Relaxed structures: I4/mcm KInTe2(110) on P-3m1 TiS2(0001)

3 cells of KInTe2(110) on 13 of TiS2(0001), with [1-10] along [7-5-20]; the film is strained by +0.9% and −3.2% in the plane and +0.8% along its normal. The learned potential PET-MAD placed the film on the substrate, for up to three pairs of terminations. DFT then relaxed up to 6 Å on each side of the interface, with the rest of the substrate held and the rest of the film rigid, and the same atoms of each slab alone.

The interface (24 In, 24 K, 104 S, 48 Te and 52 Ti atoms), relaxed in r2SCAN+rVV10:
252
Lattice="-3.4122 11.8201 0 -8.5304 -8.8651 0 0 0 60.48" pbc="T T F"
S -8.532 -4.931 6.915
S -5.12 -4.931 6.915
S -10.238 -1.976 6.915
S -6.826 -1.976 6.915
S -3.414 -1.976 6.915
S -8.532 0.979 6.915
S -5.12 0.979 6.915
S -1.708 0.979 6.915
S -10.238 3.934 6.915
S -6.826 3.934 6.915
S -3.414 3.934 6.915
S -5.12 6.889 6.915
S -3.414 9.844 6.915
Ti -6.829 -5.923 8.326
Ti -8.535 -2.968 8.326
Ti -5.123 -2.968 8.326
Ti -10.242 -0.013 8.326
Ti -6.829 -0.013 8.326
Ti -3.417 -0.013 8.326
Ti -8.535 2.942 8.326
Ti -5.123 2.942 8.326
Ti -1.711 2.942 8.326
Ti -6.829 5.897 8.326
Ti -3.417 5.897 8.326
Ti -5.123 8.852 8.326
Ti -3.417 11.807 8.326
S -8.532 -6.9 9.73
S -6.826 -3.945 9.73
S -8.532 -0.99 9.73
S -5.12 -0.99 9.73
S -1.708 -0.99 9.73
S -10.238 1.965 9.73
S -6.826 1.965 9.73
S -3.414 1.965 9.73
S -8.532 4.92 9.73
S -5.12 4.92 9.73
S -1.708 4.92 9.73
S -6.826 7.875 9.73
S -3.414 7.875 9.73
S -8.53 -4.925 12.64
S -5.118 -4.925 12.64
S -10.236 -1.97 12.64
S -6.824 -1.97 12.64
S -3.412 -1.97 12.64
S -8.53 0.985 12.64
S -5.118 0.985 12.64
S -1.706 0.985 12.64
S -10.236 3.94 12.64
S -6.824 3.94 12.64
S -3.412 3.94 12.64
S -5.118 6.895 12.64
S -3.412 9.85 12.64
Ti -6.824 -5.91 14.047
Ti -8.53 -2.955 14.047
Ti -5.118 -2.955 14.047
Ti -10.236 0 14.047
Ti -6.824 0 14.047
Ti -3.412 0 14.047
Ti 0 0 14.047
Ti -8.53 2.955 14.047
Ti -5.118 2.955 14.047
Ti -1.706 2.955 14.047
Ti -6.824 5.91 14.047
Ti -3.412 5.91 14.047
Ti -5.118 8.865 14.047
S -8.53 -6.895 15.453
S -6.824 -3.94 15.453
S -8.53 -0.985 15.453
S -5.118 -0.985 15.453
S -1.706 -0.985 15.453
S -10.236 1.97 15.453
S -6.824 1.97 15.453
S -3.412 1.97 15.453
S -8.53 4.925 15.453
S -5.118 4.925 15.453
S -1.706 4.925 15.453
S -6.824 7.88 15.453
S -3.412 7.88 15.453
S -8.53 -4.925 18.364
S -5.118 -4.925 18.364
S -10.236 -1.97 18.364
S -6.824 -1.97 18.364
S -3.412 -1.97 18.364
S -8.53 0.985 18.364
S -5.118 0.985 18.364
S -1.706 0.985 18.364
S -10.236 3.94 18.364
S -6.824 3.94 18.364
S -3.412 3.94 18.364
S -5.118 6.895 18.364
S -3.412 9.85 18.364
Ti -6.824 -5.91 19.771
Ti -8.53 -2.955 19.771
Ti -5.118 -2.955 19.771
Ti -10.236 0 19.771
Ti -6.824 0 19.771
Ti -3.412 0 19.771
Ti 0 0 19.771
Ti -8.53 2.955 19.771
Ti -5.118 2.955 19.771
Ti -1.706 2.955 19.771
Ti -6.824 5.91 19.771
Ti -3.412 5.91 19.771
Ti -5.118 8.865 19.771
S -8.53 -6.895 21.177
S -6.824 -3.94 21.177
S -8.53 -0.985 21.177
S -5.118 -0.985 21.177
S -1.706 -0.985 21.177
S -10.236 1.97 21.177
S -6.824 1.97 21.177
S -3.412 1.97 21.177
S -8.53 4.925 21.177
S -5.118 4.925 21.177
S -1.706 4.925 21.177
S -6.824 7.88 21.177
S -3.412 7.88 21.177
S -8.526 -4.914 24.085
S -5.114 -4.929 24.099
S -10.239 -1.971 24.08
S -6.815 -1.959 24.085
S -3.412 -1.964 24.1
S -8.535 0.991 24.087
S -5.118 0.999 24.11
S -1.725 0.984 24.086
S -10.236 3.944 24.089
S -6.824 3.949 24.105
S -3.421 3.939 24.093
S -5.13 6.896 24.104
S -3.423 9.852 24.085
Ti -6.841 -5.906 25.495
Ti -5.124 -2.965 25.486
Ti -8.511 -2.935 25.472
Ti -10.248 -0.018 25.478
Ti -6.844 0.012 25.489
Ti -3.419 -0.009 25.497
Ti -0.017 0.011 25.474
Ti -8.532 2.958 25.474
Ti -5.117 2.956 25.515
Ti -1.701 2.952 25.473
Ti -6.829 5.902 25.506
Ti -3.42 5.913 25.481
Ti -5.111 8.869 25.496
S -8.537 -6.897 26.878
S -6.822 -3.936 26.917
S -8.532 -0.982 26.904
S -5.13 -0.976 26.903
S -1.709 -0.987 26.925
S -10.263 1.958 26.885
S -6.837 1.971 26.92
S -3.402 1.977 26.934
S -8.539 4.916 26.933
S -5.109 4.929 26.928
S -1.68 4.939 26.881
S -6.826 7.87 26.913
S -3.409 7.876 26.909
K -4.119 -2.351 29.59
K -9.027 2.73 29.607
K -2.901 4.213 29.591
Te -8.474 -6.815 30.34
Te -6.722 0.051 30.28
Te -5.08 6.964 30.269
Te -9.61 -3.029 32.415
In -8.449 -0.483 32.427
Te -10.731 1.187 32.43
In -3.358 7.503 32.412
In -6.779 -6.276 32.505
Te -5.641 -3.725 32.486
Te -2.747 -1.047 32.518
In -5.08 0.547 32.494
In -1.619 1.509 32.519
In -6.735 6.482 32.472
Te -3.956 3.105 32.596
Te -7.868 3.927 32.571
Te -8.458 -6.817 34.713
Te -6.796 0.043 34.673
Te -5.021 6.991 34.655
K -7.613 -3.377 35.531
K -4.201 -2.39 35.534
K -9.319 2.535 35.534
K -5.906 3.519 35.531
K -2.495 4.505 35.534
K -4.2 10.414 35.531
Te -10.171 -0.911 36.416
Te -3.346 1.059 36.416
Te -8.465 5.984 36.416
In -6.754 -6.332 38.604
Te -9.066 -4.728 38.606
Te -6.158 -2.021 38.607
In -8.47 -0.419 38.606
In -5.048 0.563 38.604
In -1.645 1.551 38.606
Te -7.36 2.167 38.606
Te -11.277 2.904 38.607
Te -4.452 4.874 38.607
In -6.764 6.476 38.606
In -3.341 7.458 38.604
Te -5.654 9.062 38.606
Te -10.173 -0.912 40.795
Te -3.348 1.058 40.795
Te -8.466 5.983 40.795
K -7.613 -3.375 41.68
K -4.2 -2.391 41.678
K -9.319 2.534 41.678
K -5.907 3.52 41.68
K -2.494 4.504 41.678
K -4.201 10.415 41.68
Te -8.465 -6.822 42.562
Te -6.759 0.074 42.562
Te -5.053 6.969 42.562
In -6.764 -6.329 44.753
Te -5.654 -3.743 44.752
Te -9.571 -3.006 44.753
Te -2.746 -1.036 44.753
In -8.46 -0.422 44.75
In -5.058 0.566 44.753
Te -10.772 1.182 44.752
In -1.635 1.548 44.75
Te -3.948 3.152 44.752
Te -7.865 3.889 44.753
In -6.754 6.473 44.75
In -3.352 7.461 44.753
Te -8.466 -6.822 46.942
Te -6.761 0.073 46.942
Te -5.054 6.968 46.942
K -7.613 -3.377 47.824
K -4.201 -2.39 47.827
K -9.319 2.535 47.827
K -5.906 3.519 47.824
K -2.495 4.505 47.827
K -4.2 10.414 47.824
Te -10.171 -0.914 48.719
Te -3.346 1.056 48.719
Te -8.465 5.981 48.719
In -6.74 -6.344 50.906
Te -9.07 -4.751 50.865
Te -6.155 -2.008 50.868
In -8.482 -0.414 50.908
In -5.034 0.551 50.906
In -1.658 1.556 50.908
Te -7.364 2.144 50.865
Te -11.274 2.917 50.868
Te -4.449 4.887 50.868
In -6.776 6.481 50.908
In -3.328 7.446 50.906
Te -5.658 9.039 50.865
Te -10.173 -0.917 53.133
Te -3.349 1.053 53.133
Te -8.467 5.978 53.133
K -7.616 -3.382 53.59
K -5.909 3.513 53.59
K -4.203 10.408 53.59

The strained slab of I4/mcm KInTe2(110) alone (24 In, 24 K and 48 Te atoms), relaxed in r2SCAN+rVV10:
96
Lattice="-3.4122 11.8201 0 -8.5304 -8.8651 0 0 0 38.4" pbc="T T F"
K -4.194 -2.395 7.289
K -9.313 2.53 7.289
K -2.488 4.5 7.289
Te -8.464 -6.827 7.747
Te -6.758 0.067 7.747
Te -5.052 6.963 7.747
In -6.78 -6.315 9.973
Te -5.656 -3.758 10.014
Te -9.571 -2.988 10.013
Te -2.746 -1.018 10.013
In -8.449 -0.429 9.971
In -5.074 0.58 9.973
Te -10.774 1.167 10.014
In -1.625 1.541 9.971
Te -3.95 3.137 10.014
Te -7.865 3.907 10.013
In -6.743 6.466 9.971
In -3.368 7.476 9.973
Te -8.469 -6.817 12.161
Te -6.763 0.078 12.161
Te -5.057 6.974 12.161
K -7.617 -3.366 13.053
K -4.205 -2.38 13.055
K -9.323 2.545 13.055
K -5.91 3.529 13.053
K -2.499 4.515 13.055
K -4.204 10.424 13.053
Te -10.175 -0.901 13.937
Te -3.35 1.069 13.937
Te -8.469 5.994 13.937
In -6.758 -6.321 16.125
Te -9.07 -4.718 16.127
Te -6.163 -2.011 16.128
In -8.474 -0.409 16.128
In -5.052 0.574 16.125
In -1.649 1.561 16.128
Te -7.364 2.177 16.127
Te -11.281 2.914 16.128
Te -4.456 4.884 16.128
In -6.768 6.486 16.128
In -3.346 7.469 16.125
Te -5.658 9.072 16.127
Te -10.177 -0.902 18.316
Te -3.352 1.068 18.316
Te -8.471 5.993 18.316
K -7.617 -3.365 19.201
K -4.204 -2.381 19.199
K -9.323 2.544 19.199
K -5.911 3.53 19.201
K -2.498 4.514 19.199
K -4.205 10.425 19.201
Te -8.469 -6.811 20.083
Te -6.763 0.084 20.083
Te -5.057 6.979 20.083
In -6.768 -6.319 22.274
Te -5.658 -3.733 22.274
Te -9.575 -2.996 22.274
Te -2.75 -1.026 22.274
In -8.464 -0.411 22.271
In -5.062 0.576 22.274
Te -10.776 1.192 22.274
In -1.639 1.559 22.271
Te -3.952 3.162 22.274
Te -7.869 3.899 22.274
In -6.758 6.484 22.271
In -3.356 7.471 22.274
Te -8.471 -6.812 24.463
Te -6.765 0.083 24.463
Te -5.059 6.978 24.463
K -7.617 -3.366 25.345
K -4.205 -2.38 25.348
K -9.323 2.545 25.348
K -5.91 3.529 25.345
K -2.499 4.515 25.348
K -4.204 10.424 25.345
Te -10.175 -0.904 26.241
Te -3.35 1.066 26.241
Te -8.469 5.991 26.241
In -6.744 -6.333 28.427
Te -9.074 -4.741 28.386
Te -6.159 -1.998 28.39
In -8.487 -0.404 28.43
In -5.038 0.562 28.427
In -1.662 1.566 28.43
Te -7.368 2.154 28.386
Te -11.278 2.927 28.39
Te -4.453 4.897 28.39
In -6.78 6.491 28.43
In -3.332 7.457 28.427
Te -5.662 9.049 28.386
Te -10.177 -0.907 30.654
Te -3.353 1.063 30.654
Te -8.471 5.988 30.654
K -7.62 -3.372 31.111
K -5.914 3.523 31.111
K -4.207 10.418 31.111
